Relaxed structures from a DFT study of the aqueous oxidation of the Si-H bond of Si(SiH3)(OH)2-H (a cluster model of silicon) by HO2⁻; 3 further explicit waters, multistep oxidation

They can include metastable forms and fragments. Learned potentials proposed many of the starting structures.

The reactants' complex (13 H, 7 O and 2 Si atoms, charge -1, singlet), relaxed in B3LYP-D4 in a continuum of water:
22
pbc="F F F"
O 0.624 -0.207 0.941
Si 1.272 1.025 0.13
O 2.053 0.502 -1.255
Si -0.385 2.583 -0.521
H 2.341 1.736 0.894
O 0.602 -2.39 -0.496
O 0.522 -1.782 -1.805
O -2.006 -0.37 0.917
O -2.041 -1.008 -1.726
O 1.537 -0.986 3.31
H 0.639 -1.578 0.116
H 1.592 -0.262 -1.67
H -1.184 3.086 0.633
H -1.345 1.982 -1.492
H 0.213 3.777 -1.187
H -0.44 -1.504 -1.858
H -2.27 -1.11 1.484
H -1.004 -0.316 0.996
H -2.134 -0.16 -2.187
H -2.105 -0.777 -0.761
H 2.303 -1.549 3.128
H 1.217 -0.693 2.408

The products' complex (13 H, 7 O and 2 Si atoms, charge -1, singlet), relaxed in B3LYP-D4 in a continuum of water:
22
pbc="F F F"
O 2.158 -0.648 0.805
Si 0.937 0.217 0.078
O 1.664 1.696 -0.134
Si 0.511 -0.731 -2.037
H -1.921 -2.385 1.079
O -1.31 -2.046 1.75
O -0.421 0.264 0.917
O -2.106 2.184 0.388
O -0.175 3.593 -0.917
O 1.197 -3.114 1.606
H 1.898 -1.556 1.095
H 1.064 2.414 -0.452
H 1.721 -0.844 -2.906
H -0.488 0.064 -2.81
H -0.052 -2.109 -1.92
H -1.014 -1.138 1.408
H -1.477 1.426 0.632
H -2.353 2.596 1.23
H -0.954 3.159 -0.479
H -0.363 3.55 -1.867
H 0.244 -2.841 1.654
H 1.239 -3.752 0.877

An intermediate (13 H, 7 O and 2 Si atoms, charge -1, singlet), relaxed in B3LYP-D4 in a continuum of water:
22
pbc="F F F"
O 2.448 1.071 1.482
Si 1.222 -0.089 1.355
O -0.368 0.485 1.616
Si 1.532 -2.369 0.736
H 1.426 -0.499 2.83
O 1.055 0.184 -0.449
O 1.09 1.582 -0.92
O -2.942 0.875 -1.913
O -0.982 -0.998 -1.76
O -1.404 2.315 -0.101
H 2.552 1.587 0.665
H -1.195 1.654 0.603
H 0.532 -3.199 1.477
H 2.864 -2.801 1.266
H 1.489 -2.834 -0.682
H -0.606 0.523 2.554
H -3.749 0.488 -1.543
H -2.275 0.14 -1.908
H -0.216 -0.572 -1.289
H -0.62 -1.315 -2.601
H -2.03 1.854 -0.707
H 0.175 1.914 -0.71
